Relaxed crystal structures

Ca5SiO4(PO4)2 (P212121), relaxed in r2SCAN:
{"group": "P2_12_12_1", "cell": {"a": 6.734, "b": 10.074, "c": 15.39}, "sites": [["Ca", "4a", 0.0766, 0.1615, 0.3579], ["Ca", "4a", 0.0861, 0.1675, 0.6456], ["Ca", "4a", 0.1164, 0.5686, 0.3394], ["Ca", "4a", 0.1191, 0.5604, 0.6551], ["Ca", "4a", 0.2083, 0.1869, 0.9977], ["Si", "4a", 0.1008, 0.868, 0.3229], ["P", "4a", 0.1023, 0.8688, 0.678], ["P", "4a", 0.2197, 0.5784, 0.9966], ["O", "4a", 0.0083, 0.0807, 0.5034], ["O", "4a", 0.024, 0.7723, 0.4022], ["O", "4a", 0.0292, 0.7796, 0.6028], ["O", "4a", 0.0581, 0.4697, 0.7942], ["O", "4a", 0.0667, 0.476, 0.2057], ["O", "4a", 0.1567, 0.7764, 0.7542], ["O", "4a", 0.1583, 0.7695, 0.2423], ["O", "4a", 0.1902, 0.5634, 0.4986], ["O", "4a", 0.2089, 0.3517, 0.5803], ["O", "4a", 0.2088, 0.3549, 0.4121], ["O", "4a", 0.2157, 0.0447, 0.8636], ["O", "4a", 0.2243, 0.047, 0.1425]]}

CaNb3O6 (Immm), relaxed in r2SCAN:
{"group": "Immm", "cell": {"a": 6.707, "b": 7.074, "c": 10.277}, "sites": [["Ca", "4e", 0.2474, 0, 0], ["Nb", "4f", 0.3071, 0.5, 0], ["Nb", "8l", 0, 0.2242, 0.2766], ["O", "4i", 0, 0, 0.158], ["O", "4j", 0.5, 0, 0.1594], ["O", "16o", 0.2288, 0.3025, 0.1342]]}
